Relaxed surfaces of BaCa4Te5 (R-3m)

Miller indices refer to the conventional cell with roughly a = 4.6 Å, c = 112.6 Å. A slab's termination, or an adsorbate's site, needn't be the most stable one. Unless it was free, the lattice is the bulk crystal's, which may come from another functional.

A (0 1 -1 20) slab (8 Ba, 32 Ca and 40 Te atoms), relaxed in r2SCAN+rVV10 with the first 40 atoms held:
80
Lattice="4.5766 0 0 0 45.8987 0 0 0 26.2299" pbc="T T F"
Te 2.288 24.835 11.141
Te 2.288 20.383 11.238
Ca 0 22.616 11.195
Te 2.288 15.914 11.323
Ca 0 18.149 11.281
Ba 0 27.384 11.32
Te 2.288 11.446 11.409
Ca 0 13.68 11.366
Ca 0 4.743 11.537
Te 2.288 6.978 11.495
Ca 0 9.212 11.452
Te 2.288 29.927 11.495
Ca 0 0.275 11.623
Te 2.288 2.509 11.58
Ba 0 32.47 11.669
Ca 0 41.705 11.708
Te 2.288 43.94 11.666
Te 2.288 35.019 11.848
Ca 0 37.237 11.794
Te 2.288 39.471 11.751
Ca 2.288 20.335 14.436
Te 0 22.553 14.382
Ca 2.288 15.867 14.521
Te 0 18.101 14.479
Te 0 9.164 14.65
Ca 2.288 11.398 14.607
Te 0 13.633 14.564
Ba 2.288 25.102 14.561
Te 0 4.696 14.735
Ca 2.288 6.93 14.693
Te 0 27.645 14.735
Te 0 0.228 14.821
Ca 2.288 2.462 14.778
Ba 2.288 30.188 14.91
Ca 2.288 39.424 14.949
Te 0 41.658 14.906
Ca 2.288 43.892 14.864
Ca 2.288 34.956 15.035
Te 0 37.19 14.992
Te 0 32.738 15.089
Te 0 27.193 7.839
Te 0 22.644 7.963
Ba 2.288 29.826 8.025
Te 0 13.642 8.137
Te 0 18.131 8.051
Ca 2.288 24.925 8.065
Te 0 32.384 8.134
Te 0 9.171 8.223
Ca 2.288 15.887 8.248
Ca 2.288 20.387 8.161
Te 0 4.713 8.308
Ca 2.288 11.408 8.334
Te 0 0.274 8.392
Ca 2.288 6.944 8.42
Ba 2.288 34.93 8.369
Ca 2.288 2.495 8.506
Te 0 37.428 8.515
Te 0 41.765 8.476
Ca 2.288 43.968 8.593
Ca 2.288 39.582 8.674
Ca 0 13.604 17.637
Ca 0 17.99 17.556
Ca 0 9.179 17.724
Te 2.288 20.145 17.715
Ca 0 4.73 17.81
Te 2.288 11.399 17.837
Te 2.288 15.807 17.753
Ca 0 0.265 17.896
Te 2.288 6.96 17.922
Ba 0 22.642 17.861
Te 2.288 2.503 18.007
Ca 0 41.685 17.982
Te 2.288 25.188 18.096
Ca 0 37.185 18.068
Te 2.288 43.93 18.093
Ba 0 27.746 18.205
Ca 0 32.647 18.165
Te 2.288 39.442 18.178
Te 2.288 34.928 18.267
Te 2.288 30.379 18.391
